Relaxed structures: P21/m ZrTe3(101) on Fm-3m Cu(100)

2 cells of ZrTe3(101) on 15 of Cu(100), with [010] along [01-2]; the film is strained by +0.5% and −4.1% in the plane and +2.1% along its normal. The learned potential PET-MAD placed the film on the substrate, for up to three pairs of terminations. DFT then relaxed up to 6 Å on each side of the interface, with the rest of the substrate held and the rest of the film rigid, and the same atoms of each slab alone.

The interface (105 Cu, 36 Te and 12 Zr atoms), relaxed in r2SCAN+rVV10:
153
Lattice="2.5239 7.5718 0 -12.6197 0 0 0 0 40.32" pbc="T T F"
Cu -10.096 2.523 7.216
Cu -7.572 2.523 7.216
Cu -5.048 2.523 7.216
Cu -2.524 2.523 7.216
Cu 0 2.523 7.216
Cu -10.096 5.047 7.216
Cu -7.572 5.047 7.216
Cu -5.048 5.047 7.216
Cu -2.524 5.047 7.216
Cu 0 5.047 7.216
Cu -7.572 7.57 7.216
Cu -5.048 7.57 7.216
Cu -2.524 7.57 7.216
Cu 0 7.57 7.216
Cu 2.524 7.57 7.216
Cu -11.358 1.261 8.934
Cu -8.834 1.261 8.934
Cu -6.31 1.261 8.934
Cu -3.787 1.261 8.934
Cu -1.263 1.261 8.934
Cu -8.834 3.784 8.934
Cu -6.31 3.784 8.934
Cu -3.787 3.784 8.934
Cu -1.263 3.784 8.934
Cu 1.261 3.784 8.934
Cu -8.834 6.308 8.934
Cu -6.311 6.308 8.934
Cu -3.787 6.308 8.934
Cu -1.263 6.308 8.934
Cu 1.261 6.308 8.934
Cu -10.095 0.001 10.712
Cu -7.571 0.001 10.712
Cu -5.047 0.001 10.712
Cu -2.523 0.001 10.712
Cu 0.001 0.001 10.712
Cu -10.095 2.525 10.712
Cu -7.571 2.525 10.712
Cu -5.047 2.525 10.712
Cu -2.523 2.525 10.712
Cu 0.001 2.525 10.712
Cu -10.095 5.049 10.712
Cu -7.571 5.049 10.712
Cu -5.047 5.049 10.712
Cu -2.523 5.049 10.712
Cu 0.001 5.049 10.712
Cu -11.358 1.262 12.466
Cu -8.834 1.262 12.466
Cu -6.31 1.262 12.466
Cu -3.786 1.262 12.466
Cu -1.262 1.262 12.466
Cu -8.834 3.786 12.466
Cu -6.31 3.786 12.466
Cu -3.786 3.786 12.466
Cu -1.262 3.786 12.466
Cu 1.262 3.786 12.466
Cu -8.834 6.31 12.466
Cu -6.31 6.31 12.466
Cu -3.786 6.31 12.466
Cu -1.262 6.31 12.466
Cu 1.262 6.31 12.466
Cu -5.064 0.006 14.245
Cu -5.076 2.537 14.248
Cu 0.026 2.51 14.247
Cu 0.02 5.041 14.238
Cu -2.536 5.058 14.244
Cu 0.012 7.57 14.245
Cu -7.59 0.015 14.271
Cu -10.079 2.514 14.268
Cu -7.581 2.522 14.282
Cu -2.536 2.536 14.262
Cu -10.076 5.026 14.253
Cu -7.569 5.043 14.268
Cu -5.065 5.071 14.257
Cu -10.066 7.557 14.256
Cu -7.566 7.555 14.274
Cu -3.832 1.261 15.993
Cu -1.22 1.257 15.997
Cu -3.833 3.845 16.026
Cu -1.232 3.799 15.995
Cu -1.257 6.307 15.988
Cu 1.312 6.279 16.023
Cu -11.32 1.232 16.087
Cu -8.854 1.258 16.11
Cu -6.337 1.254 16.084
Cu -11.324 3.756 16.051
Cu -8.83 3.789 16.117
Cu -6.331 3.797 16.074
Cu -8.809 6.263 16.093
Cu -6.317 6.315 16.093
Cu -3.8 6.341 16.064
Cu -2.591 2.549 17.606
Cu -2.475 0.038 17.678
Cu 0.063 5.03 17.736
Cu -5.058 0.026 17.809
Cu -5.069 2.54 17.795
Cu -0.025 2.508 17.826
Cu -2.514 5.051 17.776
Cu -10.081 7.546 17.778
Cu -7.572 0.016 17.902
Cu -10.092 2.492 17.899
Cu -7.572 2.509 17.865
Cu -7.568 4.993 17.928
Cu -5.01 5.055 17.85
Cu -7.577 7.545 17.943
Cu -10.064 5.036 17.969
Te -1.084 6.386 19.646
Te -1.957 2.544 19.94
Te -6.295 6.167 19.917
Te -11.142 3.564 20.069
Te -9.934 7.295 20.275
Te -7.44 2.289 20.395
Zr -10.015 1.068 21.348
Zr -8.721 4.808 21.348
Zr -2.267 0.532 22.035
Te -3.763 3.16 22.042
Zr -1.02 4.369 22.044
Te -2.47 6.943 22.161
Te 1.403 5.627 23.149
Te 0.119 1.888 23.18
Te -7.477 6.515 23.299
Te -8.84 2.749 23.38
Te -5.185 3.638 24.638
Te -3.934 7.438 24.623
Te -2.859 0.77 25.009
Te -1.608 4.548 25.016
Te -10.48 3.291 26.151
Te -9.218 7.077 26.151
Zr -0.546 2.103 26.296
Zr 0.716 5.888 26.296
Zr -5.275 1.572 26.754
Zr -4.013 5.358 26.754
Te -7.96 0.396 26.884
Te -6.698 4.182 26.884
Te -2.987 2.908 28.074
Te -1.725 6.694 28.074
Te -0.689 0.048 28.393
Te 0.573 3.834 28.393
Te -9.745 0.966 29.568
Te -8.483 4.752 29.568
Te -5.964 1.805 29.765
Te -4.702 5.591 29.765
Te -2.239 0.563 31.108
Te -0.977 4.349 31.108
Zr -3.704 3.154 31.152
Zr -2.442 6.939 31.152
Zr -8.238 2.56 31.523
Zr -6.976 6.346 31.523
Te -10.901 1.344 32.078
Te -9.639 5.13 32.078
Te -7.368 0.171 32.943
Te -6.106 3.957 32.943
Te -3.888 1.11 33.27
Te -2.626 4.896 33.27

The strained slab of P21/m ZrTe3(101) alone (36 Te and 12 Zr atoms), relaxed in r2SCAN+rVV10:
48
Lattice="2.5239 7.5718 0 -12.6197 0 0 0 0 26.88" pbc="T T F"
Te -1.937 2.563 6.695
Te -0.675 6.349 6.695
Te -11.087 3.51 6.966
Te -9.825 7.296 6.966
Te -7.534 2.322 7.859
Te -6.272 6.108 7.859
Zr -10.23 1.12 8.378
Zr -8.969 4.905 8.378
Zr -2.116 0.517 8.832
Te -3.578 3.109 8.828
Zr -0.854 4.303 8.832
Te -2.316 6.895 8.828
Te 0.148 1.866 10.175
Te 1.41 5.652 10.175
Te -8.695 2.717 10.325
Te -7.433 6.503 10.325
Te -5.151 3.619 11.572
Te -3.89 7.405 11.572
Te -2.845 0.756 11.909
Te -1.583 4.542 11.909
Te -10.457 3.278 13.065
Te -9.195 7.064 13.065
Zr -0.522 2.089 13.21
Zr 0.74 5.875 13.21
Zr -5.252 1.558 13.668
Zr -3.99 5.344 13.668
Te -7.936 0.382 13.798
Te -6.674 4.168 13.798
Te -2.963 2.894 14.988
Te -1.701 6.68 14.988
Te -0.665 0.034 15.307
Te 0.597 3.82 15.307
Te -9.721 0.953 16.482
Te -8.459 4.739 16.482
Te -5.94 1.791 16.679
Te -4.678 5.577 16.679
Te -2.216 0.55 18.022
Te -0.954 4.336 18.022
Zr -3.68 3.14 18.066
Zr -2.418 6.926 18.066
Zr -8.215 2.546 18.437
Zr -6.953 6.332 18.437
Te -10.878 1.331 18.992
Te -9.616 5.116 18.992
Te -7.345 0.157 19.857
Te -6.083 3.943 19.857
Te -3.864 1.097 20.184
Te -2.602 4.883 20.184
